Relaxed point defects in ZrTi2N4 (Pnma)

Each is one defect in a periodic cell, named by the atoms that it adds and removes. Nearby atoms may have rearranged, and its site needn't be the most stable one. Unless it was free, the lattice is the bulk crystal's, which may come from another functional.

One N vacancy (N63Ti32Zr16), relaxed in r2SCAN:
111
Lattice="-9.0406 -6.0149 0 0 6.0149 10.6411 -18.0812 12.0297 21.2822" pbc="T T T"
Ti -5.28 -2.275 1.193
N -4.776 -0.748 2.283
N -9.282 -3.764 3.035
N -2.639 0.752 3.384
Zr -6.799 -0.749 3.664
Ti -9.743 -2.256 4.21
N -5.275 0.752 4.481
N -7.837 -2.257 4.984
N -10.224 -0.776 5.638
N -3.762 2.26 6.16
Ti -14.249 -2.246 6.512
Ti -8.318 -0.76 6.46
Ti -5.217 0.752 6.468
Zr -2.234 3.768 7.001
N -6.396 2.257 7.285
N -8.808 0.752 7.599
N -4.262 3.749 8.359
N -10.971 -0.722 8.649
N -10.971 2.226 8.649
Zr -6.794 0.752 8.975
Zr -6.735 3.775 8.991
Ti -9.793 0.752 9.495
Ti -9.704 3.764 9.502
Ti -3.736 5.088 9.662
N -8.318 2.249 9.797
N -8.311 5.243 9.826
N -5.665 5.307 10.22
N -5.73 2.249 10.319
N -12.342 0.752 10.919
N -12.356 3.73 10.961
N -9.784 0.752 11.488
N -9.804 3.753 11.49
Ti -14.246 0.752 11.739
Ti -8.362 2.247 11.786
Ti -14.321 3.778 11.834
Ti -8.382 5.273 11.814
Zr -11.338 5.261 12.324
Zr -11.307 2.241 12.357
N -7.156 3.771 12.595
N -7.164 6.767 12.578
N -13.817 2.252 12.924
N -13.779 5.26 12.931
N -18.341 2.266 13.667
N -9.301 5.252 13.667
N -11.689 3.764 14.021
N -11.685 6.767 14.015
Zr -15.839 2.252 14.305
Zr -15.872 5.261 14.309
Ti -12.859 5.228 14.816
Ti -9.724 6.767 14.789
Ti -3.834 8.265 14.819
Ti -18.784 3.76 14.851
N -14.307 3.78 15.143
N -14.357 6.767 15.094
N -16.878 3.761 15.625
N -7.837 6.767 15.614
N -19.264 5.26 16.312
N -10.224 8.295 16.279
N -12.816 5.358 16.883
N -12.816 8.175 16.883
Ti -14.283 6.767 16.986
Ti -17.374 5.262 17.112
Ti -8.318 8.278 17.101
Ti -23.29 3.749 17.153
Zr -11.177 6.767 17.528
Zr -11.275 9.766 17.642
N -15.408 5.291 17.962
N -15.408 8.242 17.962
N -17.843 6.767 18.271
N -8.778 9.772 18.26
N -13.303 9.784 19.001
N -19.964 5.265 19.328
N -19.964 8.268 19.328
Zr -15.914 6.767 19.625
Zr -15.776 9.758 19.632
Ti -18.832 6.767 20.138
Ti -18.745 9.769 20.143
Ti -12.864 11.325 20.127
Ti -12.777 8.446 20.303
N -17.358 11.284 20.438
N -17.351 8.29 20.467
N -14.706 8.226 20.861
N -14.771 11.284 20.96
N -21.404 6.767 21.599
N -21.397 9.804 21.602
N -18.852 6.767 22.133
N -18.845 9.78 22.131
Ti -23.331 6.767 22.398
Ti -17.402 11.286 22.427
Ti -17.423 8.261 22.455
Zr -20.379 8.273 22.965
Zr -20.348 11.293 22.998
N -16.197 9.762 23.236
N -16.201 12.782 23.236
N -22.82 8.274 23.572
N -18.323 11.283 24.317
N -20.73 9.769 24.663
Zr -24.913 8.272 24.95
Ti -21.916 11.283 25.46
Ti -18.774 12.782 25.478
Ti -12.859 14.32 25.458
N -23.347 9.754 25.785
N -16.878 12.782 26.284
N -19.264 14.289 26.953
N -21.844 11.274 27.442
Ti -17.374 14.287 27.753
Zr -20.299 12.782 28.241
N -24.478 11.277 28.567
N -17.819 15.791 28.901
N -22.353 12.782 29.616
Ti -21.904 14.238 30.768
